Relaxed structures: F-43m SiC(110) on C2/c ZnSiO3(110)

5 cells of SiC(110) on 2 of ZnSiO3(110), with [1-12] along [001]; the film is strained by +2.4% and −0.8% in the plane and +0.0% along its normal. The learned potential PET-MAD placed the film on the substrate, for up to three pairs of terminations. DFT then relaxed up to 6 Å on each side of the interface, with the rest of the substrate held and the rest of the film rigid, and the same atoms of each slab alone.

The interface (60 C, 72 O, 84 Si and 24 Zn atoms), relaxed in r2SCAN+rVV10:
240
Lattice="5.2836 0 0 1.7977 12.8521 0 0 0 50.4" pbc="T T F"
O 5.619 5.266 6.653
O 3.876 11.692 6.653
O 0.412 2.439 7.157
O 3.953 8.865 7.157
Zn 1.426 0.516 7.296
Zn 4.966 6.942 7.296
Si 5.714 4.017 7.627
Si 3.971 10.443 7.627
O 3.279 6.35 8.076
O 6.82 12.776 8.076
Zn 4.292 1.723 8.326
Zn 2.549 8.149 8.326
O 4.341 3.978 8.629
O 1.712 4.188 8.647
O 2.599 10.404 8.629
O 5.253 10.614 8.647
O 2.535 1.088 8.86
Si 3.084 5.01 8.939
O 6.075 7.514 8.86
Si 6.625 11.436 8.939
Si 2.087 1.399 10.38
O 0.555 2.017 10.358
Si 5.628 7.824 10.38
O 4.095 8.443 10.358
O 2.975 5.383 10.513
O 6.516 11.809 10.513
O 3.216 2.472 10.898
O 1.473 8.898 10.898
Zn 1.373 4.825 11.351
Zn 4.913 11.251 11.351
O 2.109 0.181 11.462
Si 4.729 2.445 11.511
O 5.65 6.607 11.462
Si 2.986 8.871 11.511
O 5.099 3.924 12.015
O 3.356 10.35 12.015
Zn 4.018 5.697 12.224
Zn 2.275 12.123 12.224
O 4.785 1.278 12.643
O 3.042 7.704 12.643
O 2.351 5.031 13.141
O 5.892 11.457 13.141
Zn 3.119 0.612 13.559
Zn 1.376 7.038 13.559
O 2.037 2.385 13.768
O 5.577 8.811 13.768
O 4.993 6.125 14.229
O 3.25 12.55 14.229
Si 2.346 3.879 14.296
Si 5.886 10.305 14.296
Zn 0.477 1.469 14.412
Zn 4.018 7.895 14.412
O 3.812 3.898 15.01
O 2.069 10.325 15.01
O 4.2 0.829 15.332
O 2.457 7.255 15.332
O 1.171 4.26 15.371
Si 4.987 4.975 15.387
O 4.711 10.686 15.371
Si 3.244 11.401 15.387
Si 3.892 1.363 16.823
O 2.425 2.078 16.839
Si 2.149 7.789 16.823
O 5.966 8.504 16.839
O 4.679 5.509 16.878
O 2.936 11.935 16.878
O 5.067 2.44 17.199
O 3.324 8.866 17.199
Zn 3.119 4.87 17.798
Zn 6.659 11.296 17.798
Si 1.25 2.46 17.914
Si 4.79 8.886 17.914
O 3.886 0.214 17.98
O 2.143 6.64 17.98
O 1.559 3.953 18.441
O 5.099 10.379 18.441
Zn 5.76 5.726 18.65
Zn 4.018 12.152 18.65
O 1.244 1.307 19.069
O 4.785 7.733 19.069
O 4.094 5.06 19.567
O 2.351 11.486 19.567
Zn 4.862 0.641 19.985
O 3.9 2.417 19.98
Zn 3.119 7.067 19.985
O 2.037 8.822 20.191
Zn 2.305 1.628 20.716
Si 4.143 3.857 20.653
Si 2.282 10.332 20.733
O 4.971 12.633 20.754
O 1.564 6.211 20.935
Zn 5.757 7.956 20.916
O 0.634 1.282 21.549
O 5.53 4.007 21.453
O 3.696 10.411 21.505
O 2.859 3.994 21.63
O 6.31 10.604 21.756
Si 1.534 4.892 21.904
Si 4.895 11.439 21.875
O 4.214 7.612 21.96
Si 0.621 1.36 23.125
O 4.7 11.889 23.409
O 2.149 1.838 23.522
O 1.488 5.021 23.505
Si 4.016 7.363 23.535
O 4.738 2.506 23.647
O 2.132 12.812 23.768
O 4.142 5.787 23.874
O 2.513 7.83 24.128
O 5.132 8.26 24.431
Si 3.387 2.109 24.513
Zn 6.122 11.505 24.536
Zn 5.334 4.305 24.553
Zn 2.752 5.339 25.146
Si 1.248 7.846 25.172
Zn 3.441 12.452 25.19
O 2.45 10.801 25.384
O 4.005 0.968 25.466
O 2.76 3.302 25.47
O 0.935 6.293 25.688
C 5.449 3.739 26.691
C 1.766 0.985 26.827
Si 1.78 2.857 26.825
C 1.766 8.668 26.793
Si 1.759 10.583 26.846
C 5.378 11.363 26.794
Si 3.485 0.351 26.93
C 3.619 6.167 26.867
Si 5.362 5.556 26.951
Si 3.42 7.934 27.09
Si 4.487 2.982 28.23
Si 0.89 0.359 28.311
C 4.45 1.072 28.342
C 2.709 3.584 28.311
C 4.459 8.76 28.332
Si 4.47 10.701 28.267
C 2.698 11.279 28.324
Si 2.7 5.487 28.37
C 0.956 6.181 28.442
Si 6.196 8.05 28.388
C 5.34 3.6 29.846
Si 3.557 0.395 29.874
C 1.786 1.017 29.874
Si 1.82 2.932 29.863
Si 5.342 5.501 29.928
C 3.58 6.16 29.909
Si 3.565 8.075 29.919
C 1.812 8.746 29.884
Si 1.825 10.671 29.874
C 5.344 11.316 29.86
Si 0.918 0.38 31.414
C 4.438 1.029 31.42
Si 4.456 2.942 31.398
C 2.689 3.595 31.413
Si 2.694 5.507 31.434
C 0.937 6.172 31.443
Si 6.223 8.085 31.429
C 4.464 8.749 31.418
Si 4.472 10.676 31.404
C 2.705 11.312 31.417
Si 3.561 0.376 32.958
C 1.798 1.03 32.957
Si 1.807 2.947 32.958
C 5.328 3.6 32.957
Si 5.337 5.517 32.958
C 3.574 6.171 32.957
Si 3.583 8.088 32.958
C 1.82 8.741 32.957
Si 1.829 10.658 32.958
C 5.35 11.312 32.957
Si 0.919 0.376 34.496
C 4.44 1.03 34.495
Si 4.449 2.947 34.496
C 2.686 3.6 34.495
Si 2.695 5.517 34.496
C 0.932 6.171 34.495
Si 6.224 8.088 34.496
C 4.462 8.741 34.495
Si 4.471 10.658 34.496
C 2.708 11.312 34.495
Si 3.561 0.376 36.034
C 1.798 1.03 36.033
Si 1.807 2.947 36.034
C 5.328 3.6 36.033
Si 5.337 5.517 36.034
C 3.574 6.171 36.033
Si 3.583 8.088 36.034
C 1.82 8.741 36.033
Si 1.829 10.658 36.034
C 5.35 11.312 36.033
Si 0.919 0.376 37.572
C 4.44 1.03 37.571
Si 4.449 2.947 37.572
C 2.686 3.6 37.571
Si 2.695 5.517 37.572
C 0.932 6.171 37.571
Si 6.224 8.088 37.572
C 4.462 8.741 37.571
Si 4.471 10.658 37.572
C 2.708 11.312 37.571
Si 3.564 0.376 39.108
C 1.802 1.031 39.105
Si 1.81 2.946 39.108
C 5.332 3.601 39.105
Si 5.34 5.516 39.108
C 3.578 6.172 39.105
Si 3.586 8.087 39.108
C 1.824 8.742 39.105
Si 1.832 10.657 39.108
C 5.354 11.313 39.105
Si 0.917 0.373 40.621
C 4.437 1.027 40.647
Si 4.447 2.943 40.621
C 2.683 3.598 40.647
Si 2.693 5.513 40.621
C 0.929 6.168 40.647
Si 6.223 8.084 40.621
C 4.459 8.738 40.647
Si 4.469 10.654 40.621
C 2.705 11.309 40.647
Si 3.562 0.374 42.227
C 1.822 1.045 42.194
Si 1.808 2.945 42.227
C 5.352 3.615 42.194
Si 5.338 5.515 42.227
C 3.598 6.186 42.194
Si 3.584 8.086 42.227
C 1.844 8.756 42.194
Si 1.83 10.656 42.227
C 5.374 11.326 42.194
Si 0.741 0.237 43.458
Si 4.271 2.808 43.458
Si 2.517 5.378 43.458
Si 6.047 7.949 43.458
Si 4.293 10.519 43.458
C 4.48 1.059 43.685
C 2.726 3.629 43.685
C 0.972 6.2 43.685
C 4.502 8.77 43.685
C 2.748 11.341 43.685

The strained slab of F-43m SiC(110) alone (60 C and 60 Si atoms), relaxed in r2SCAN+rVV10:
120
Lattice="5.2836 0 0 1.7977 12.8521 0 0 0 30.24" pbc="T T F"
C 1.719 1.155 6.683
C 5.249 3.726 6.683
C 3.495 6.296 6.683
C 1.741 8.867 6.683
C 5.271 11.437 6.683
Si 3.284 0.346 6.903
Si 1.53 2.916 6.903
Si 5.06 5.487 6.903
Si 3.306 8.057 6.903
Si 1.552 10.628 6.903
Si 0.811 0.472 8.145
Si 4.341 3.042 8.145
Si 2.587 5.612 8.145
Si 6.117 8.182 8.145
Si 4.363 10.753 8.145
C 4.353 1.141 8.183
C 2.599 3.711 8.182
C 6.129 6.281 8.183
C 4.375 8.852 8.182
C 2.621 11.422 8.183
Si 3.446 0.462 9.75
C 1.683 1.115 9.735
Si 1.693 3.033 9.75
C 5.213 3.686 9.735
C 3.458 6.255 9.736
Si 3.468 8.173 9.749
C 1.704 8.825 9.736
Si 1.715 10.743 9.75
C 5.235 11.396 9.735
Si 5.222 5.604 9.75
Si 0.814 0.469 11.271
C 4.334 1.123 11.275
Si 4.344 3.04 11.271
C 2.58 3.693 11.276
Si 2.589 5.61 11.272
C 6.11 6.264 11.276
Si 6.119 8.181 11.272
C 4.355 8.834 11.275
Si 4.366 10.751 11.271
C 2.603 11.404 11.276
Si 3.452 0.467 12.813
C 1.689 1.121 12.813
Si 1.698 3.038 12.813
C 5.219 3.692 12.813
Si 5.228 5.608 12.813
C 3.465 6.262 12.813
Si 3.474 8.179 12.813
C 1.711 8.832 12.813
Si 1.72 10.749 12.813
C 5.241 11.403 12.813
Si 0.81 0.467 14.352
C 4.331 1.121 14.351
Si 4.34 3.038 14.352
C 2.577 3.692 14.351
Si 2.586 5.608 14.352
C 6.107 6.262 14.351
Si 6.116 8.179 14.352
C 4.353 8.832 14.351
Si 4.362 10.749 14.352
C 2.599 11.403 14.351
Si 3.452 0.467 15.89
C 1.689 1.121 15.889
Si 1.698 3.038 15.89
C 5.219 3.692 15.889
Si 5.228 5.608 15.89
C 3.465 6.262 15.889
Si 3.474 8.179 15.89
C 1.711 8.832 15.889
Si 1.72 10.749 15.89
C 5.241 11.403 15.889
Si 0.81 0.467 17.428
C 4.331 1.121 17.427
Si 4.34 3.038 17.428
C 2.577 3.692 17.427
Si 2.586 5.608 17.428
C 6.107 6.262 17.427
Si 6.116 8.179 17.428
C 4.353 8.832 17.427
Si 4.362 10.749 17.428
C 2.599 11.403 17.427
Si 3.455 0.467 18.964
C 1.693 1.122 18.961
Si 1.701 3.037 18.964
C 5.223 3.692 18.961
Si 5.231 5.607 18.964
C 3.469 6.263 18.961
Si 3.477 8.178 18.964
C 1.715 8.833 18.961
Si 1.723 10.748 18.964
C 5.245 11.404 18.961
Si 0.809 0.464 20.477
C 4.328 1.118 20.503
Si 4.338 3.034 20.477
C 2.574 3.689 20.503
Si 2.584 5.605 20.477
C 6.104 6.259 20.503
Si 6.114 8.175 20.477
C 4.35 8.829 20.503
Si 4.36 10.745 20.477
C 2.596 11.4 20.503
C 1.714 1.136 22.05
C 5.243 3.706 22.05
C 3.489 6.277 22.05
C 1.735 8.847 22.05
C 5.265 11.418 22.05
Si 3.453 0.465 22.083
Si 1.699 3.036 22.083
Si 5.229 5.606 22.083
Si 3.475 8.177 22.083
Si 1.721 10.747 22.083
Si 0.633 0.328 23.314
Si 4.163 2.899 23.314
Si 2.409 5.469 23.314
Si 5.938 8.04 23.314
Si 4.185 10.61 23.314
C 4.372 1.15 23.541
C 2.618 3.72 23.541
C 6.147 6.291 23.541
C 4.394 8.861 23.541
C 2.64 11.432 23.541
